Relaxed structures from a DFT study of Ti substituting for Si at the (112)[1-10] symmetric tilt grain boundary in C11b WSi2

They can include metastable forms and reference structures, such as a clean host or a free molecule. Learned potentials proposed many of the starting structures, and made any amorphous part.

A slab (Si111TiW56), relaxed in r2SCAN with the first 20 atoms held:
168
Lattice="9.0838 0 0 4.5419 9.0292 0 0 0 40.47" pbc="T T F"
Si 5.676 2.762 17.906
Si 10.218 2.762 17.906
Si 5.676 7.276 17.906
Si 10.218 7.276 17.906
Si 3.405 4.038 18.129
Si 7.947 4.038 18.129
Si 7.947 8.552 18.129
Si 12.489 8.552 18.129
W 1.134 0.542 19.252
W 5.676 0.542 19.252
W 5.676 5.057 19.252
W 10.218 5.057 19.252
Si 3.405 4.036 20.371
Si 7.947 4.036 20.371
Si 7.947 8.551 20.371
Si 12.489 8.551 20.371
Si 5.676 2.761 20.596
Si 10.218 2.761 20.596
Si 5.676 7.275 20.596
Si 10.218 7.275 20.596
Si 3.405 2.213 6.501
Si 7.947 2.213 6.501
Si 3.405 6.727 6.501
Si 7.947 6.727 6.501
W 5.676 2.813 7.374
W 10.218 2.813 7.374
W 5.676 7.327 7.374
W 10.218 7.327 7.374
Si 3.405 4.01 7.985
Si 7.947 4.01 7.985
Si 7.947 8.525 7.985
Si 12.489 8.525 7.985
Si 1.134 0.6 8.485
Si 5.676 0.6 8.485
Si 5.676 5.115 8.485
Si 10.218 5.115 8.485
W 3.405 1.739 9.262
W 7.947 1.739 9.262
W 3.406 6.254 9.262
W 7.947 6.254 9.262
Si 5.676 2.852 9.885
Si 10.218 2.852 9.885
Si 5.676 7.367 9.885
Si 10.218 7.367 9.885
Si 3.405 3.995 10.536
Si 7.947 3.995 10.536
Si 7.947 8.51 10.536
Si 12.489 8.51 10.536
W 1.135 0.604 11.209
W 5.676 0.604 11.209
W 5.676 5.119 11.209
W 10.218 5.119 11.209
Si 3.405 1.728 11.841
Si 7.947 1.728 11.841
Si 3.405 6.243 11.841
Si 7.947 6.243 11.841
Si 5.676 2.861 12.528
Si 10.218 2.861 12.528
Si 5.676 7.376 12.528
Si 10.218 7.376 12.528
W 3.405 3.992 13.15
W 7.947 3.992 13.15
W 7.947 8.507 13.15
W 12.489 8.507 13.15
Si 1.134 0.593 13.814
Si 5.676 0.593 13.814
Si 5.676 5.107 13.814
Si 10.218 5.107 13.814
Si 3.405 1.728 14.492
Si 7.947 1.728 14.492
Si 3.405 6.242 14.492
Si 7.947 6.242 14.492
W 5.676 2.853 15.15
W 10.218 2.853 15.15
W 5.676 7.368 15.15
W 10.218 7.368 15.15
Si 3.405 3.988 15.692
Si 7.947 3.988 15.692
Si 7.947 8.503 15.692
Si 12.489 8.503 15.692
Si 1.134 0.586 16.481
Si 5.676 0.586 16.481
Si 5.676 5.101 16.48
Si 10.218 5.101 16.48
W 3.405 1.722 17.039
W 7.947 1.722 17.039
W 3.405 6.237 17.039
W 7.947 6.237 17.039
W 3.405 1.72 21.463
W 7.947 1.72 21.463
W 3.405 6.235 21.463
W 7.947 6.235 21.463
Si 1.134 0.584 22.018
Si 5.676 0.584 22.018
Si 5.676 5.098 22.018
Si 10.218 5.098 22.018
Si 3.405 3.985 22.809
Si 7.947 3.985 22.808
Si 7.947 8.501 22.809
Si 12.489 8.5 22.808
W 5.676 2.85 23.35
W 10.217 2.85 23.35
W 5.676 7.364 23.35
W 10.218 7.364 23.35
Si 3.405 1.728 24.012
Si 7.947 1.728 24.009
Si 3.405 6.242 24.01
Si 7.947 6.243 24.009
Si 1.135 0.59 24.685
Si 5.675 0.59 24.685
Si 5.676 5.104 24.682
Si 10.217 5.104 24.682
W 3.405 3.989 25.353
W 7.946 3.989 25.352
W 7.947 8.503 25.353
W 12.488 8.504 25.353
Si 5.674 2.865 25.976
Si 10.219 2.865 25.976
Si 5.676 7.381 25.974
Si 10.217 7.381 25.974
Si 3.405 1.726 26.667
Si 7.946 1.727 26.658
Si 3.405 6.241 26.656
Si 7.946 6.243 26.653
W 1.135 0.608 27.291
W 5.675 0.608 27.291
W 5.674 5.124 27.29
W 10.22 5.124 27.29
Si 3.405 3.996 27.966
Si 7.947 3.997 27.954
Si 7.947 8.515 27.97
Si 12.489 8.51 27.956
Si 5.678 2.86 28.615
Si 10.215 2.861 28.615
Si 5.679 7.375 28.613
Si 10.214 7.375 28.613
W 3.405 1.739 29.263
W 7.947 1.732 29.252
W 3.405 6.247 29.257
W 7.947 6.25 29.251
Si 1.153 0.618 29.945
Si 5.657 0.618 29.945
Si 5.674 5.125 29.919
Si 10.22 5.125 29.919
Si 3.405 3.969 30.619
Si 7.947 3.969 30.573
Si 7.947 8.512 30.631
Si 12.489 8.505 30.571
W 5.696 2.882 31.196
W 10.199 2.882 31.196
W 5.671 7.372 31.187
W 10.223 7.372 31.187
Si 7.947 6.197 31.904
Si 7.947 1.721 31.972
Si 3.405 6.289 31.953
Ti 3.405 1.769 32.173
Si 1.138 0.578 32.507
Si 5.673 0.578 32.508
Si 5.702 5.164 32.501
Si 10.192 5.164 32.501
W 7.947 3.925 33.081
W 3.405 4.112 33.132
W 7.947 8.307 33.142
W 12.489 8.48 33.079
Si 5.635 3.294 33.906
Si 10.259 3.294 33.905
Si 5.633 7.746 33.952
Si 10.262 7.746 33.953

A slab (Si111TiW56), relaxed in r2SCAN with the first 20 atoms held:
168
Lattice="9.0838 0 0 4.5419 9.0292 0 0 0 40.47" pbc="T T F"
Si 5.676 2.762 17.906
Si 10.218 2.762 17.906
Si 5.676 7.276 17.906
Si 10.218 7.276 17.906
Si 3.405 4.038 18.129
Si 7.947 4.038 18.129
Si 7.947 8.552 18.129
Si 12.489 8.552 18.129
W 1.134 0.542 19.252
W 5.676 0.542 19.252
W 5.676 5.057 19.252
W 10.218 5.057 19.252
Si 3.405 4.036 20.371
Si 7.947 4.036 20.371
Si 7.947 8.551 20.371
Si 12.489 8.551 20.371
Si 5.676 2.761 20.596
Si 10.218 2.761 20.596
Si 5.676 7.275 20.596
Si 10.218 7.275 20.596
Si 3.405 2.213 6.501
Si 7.947 2.213 6.501
Si 3.405 6.728 6.501
Si 7.947 6.728 6.501
W 5.676 2.813 7.374
W 10.218 2.813 7.374
W 5.676 7.327 7.374
W 10.218 7.327 7.374
Si 3.405 4.01 7.985
Si 7.947 4.01 7.985
Si 7.947 8.525 7.985
Si 12.489 8.525 7.985
Si 1.134 0.601 8.485
Si 5.676 0.601 8.485
Si 5.676 5.115 8.485
Si 10.218 5.115 8.485
W 3.405 1.74 9.262
W 7.947 1.74 9.262
W 3.405 6.254 9.262
W 7.947 6.254 9.262
Si 5.676 2.853 9.885
Si 10.218 2.853 9.885
Si 5.676 7.367 9.885
Si 10.218 7.367 9.885
Si 3.405 3.996 10.536
Si 7.947 3.996 10.536
Si 7.947 8.51 10.536
Si 12.489 8.51 10.536
W 1.134 0.605 11.209
W 5.676 0.605 11.209
W 5.676 5.119 11.209
W 10.218 5.119 11.209
Si 3.405 1.728 11.841
Si 7.947 1.728 11.841
Si 3.405 6.243 11.841
Si 7.947 6.243 11.841
Si 5.676 2.862 12.528
Si 10.218 2.862 12.528
Si 5.676 7.376 12.528
Si 10.218 7.376 12.528
W 3.405 3.992 13.15
W 7.947 3.992 13.15
W 7.947 8.507 13.15
W 12.489 8.507 13.15
Si 1.134 0.593 13.814
Si 5.676 0.593 13.814
Si 5.676 5.108 13.814
Si 10.218 5.108 13.814
Si 3.405 1.728 14.492
Si 7.947 1.728 14.492
Si 3.405 6.243 14.491
Si 7.947 6.243 14.491
W 5.676 2.853 15.15
W 10.218 2.853 15.15
W 5.676 7.368 15.15
W 10.218 7.368 15.15
Si 3.405 3.989 15.692
Si 7.947 3.989 15.692
Si 7.947 8.503 15.692
Si 12.489 8.503 15.692
Si 1.134 0.586 16.48
Si 5.676 0.586 16.48
Si 5.676 5.101 16.48
Si 10.218 5.101 16.48
W 3.405 1.722 17.039
W 7.947 1.722 17.039
W 3.405 6.237 17.039
W 7.947 6.237 17.039
W 3.405 1.721 21.464
W 7.947 1.721 21.464
W 3.405 6.236 21.464
W 7.947 6.236 21.464
Si 1.134 0.585 22.018
Si 5.676 0.585 22.017
Si 5.676 5.099 22.017
Si 10.218 5.099 22.018
Si 3.405 3.987 22.809
Si 7.947 3.987 22.809
Si 7.947 8.502 22.809
Si 12.489 8.502 22.809
W 5.676 2.852 23.351
W 10.218 2.852 23.352
W 5.676 7.366 23.352
W 10.218 7.366 23.353
Si 3.405 1.73 24.01
Si 7.947 1.73 24.01
Si 3.404 6.244 24.01
Si 7.947 6.244 24.01
Si 1.134 0.593 24.684
Si 5.676 0.592 24.682
Si 5.676 5.106 24.68
Si 10.218 5.106 24.684
W 3.404 3.993 25.355
W 7.948 3.992 25.355
W 7.947 8.508 25.355
W 12.488 8.508 25.355
Si 5.676 2.87 25.974
Si 10.218 2.869 25.976
Si 5.676 7.384 25.973
Si 10.218 7.383 25.975
Si 3.405 1.732 26.658
Si 7.947 1.732 26.658
Si 3.405 6.246 26.66
Si 7.946 6.246 26.66
W 1.134 0.613 27.296
W 5.676 0.611 27.292
W 5.676 5.126 27.285
W 10.218 5.129 27.297
Si 3.404 4.002 27.958
Si 7.948 4.002 27.958
Si 7.946 8.518 27.959
Si 12.49 8.518 27.959
Si 5.676 2.86 28.619
Si 10.218 2.861 28.626
Si 5.676 7.377 28.61
Si 10.218 7.377 28.623
W 3.411 1.743 29.255
W 7.941 1.743 29.255
W 3.408 6.255 29.264
W 7.944 6.255 29.264
Si 5.676 0.614 29.92
Si 5.676 5.128 29.892
Si 10.218 5.126 29.93
Si 1.134 0.633 29.953
Si 3.4 3.989 30.593
Si 7.952 3.989 30.593
Si 7.947 8.516 30.577
Si 12.489 8.516 30.577
W 5.676 2.887 31.206
W 10.218 2.865 31.209
W 5.676 7.401 31.185
W 10.218 7.379 31.197
Si 3.37 1.748 31.987
Si 7.982 1.748 31.986
Si 3.387 6.26 31.998
Si 7.965 6.26 31.998
Si 5.676 5.097 32.401
Si 5.676 0.627 32.469
Si 10.218 5.146 32.503
Si 1.134 0.599 32.654
W 3.401 3.959 33.101
W 7.951 3.958 33.1
W 7.948 8.496 33.068
W 12.488 8.496 33.068
Ti 5.676 7.308 33.84
Si 10.218 3.306 33.948
Si 5.675 3.416 34.024
Si 10.218 7.88 33.971
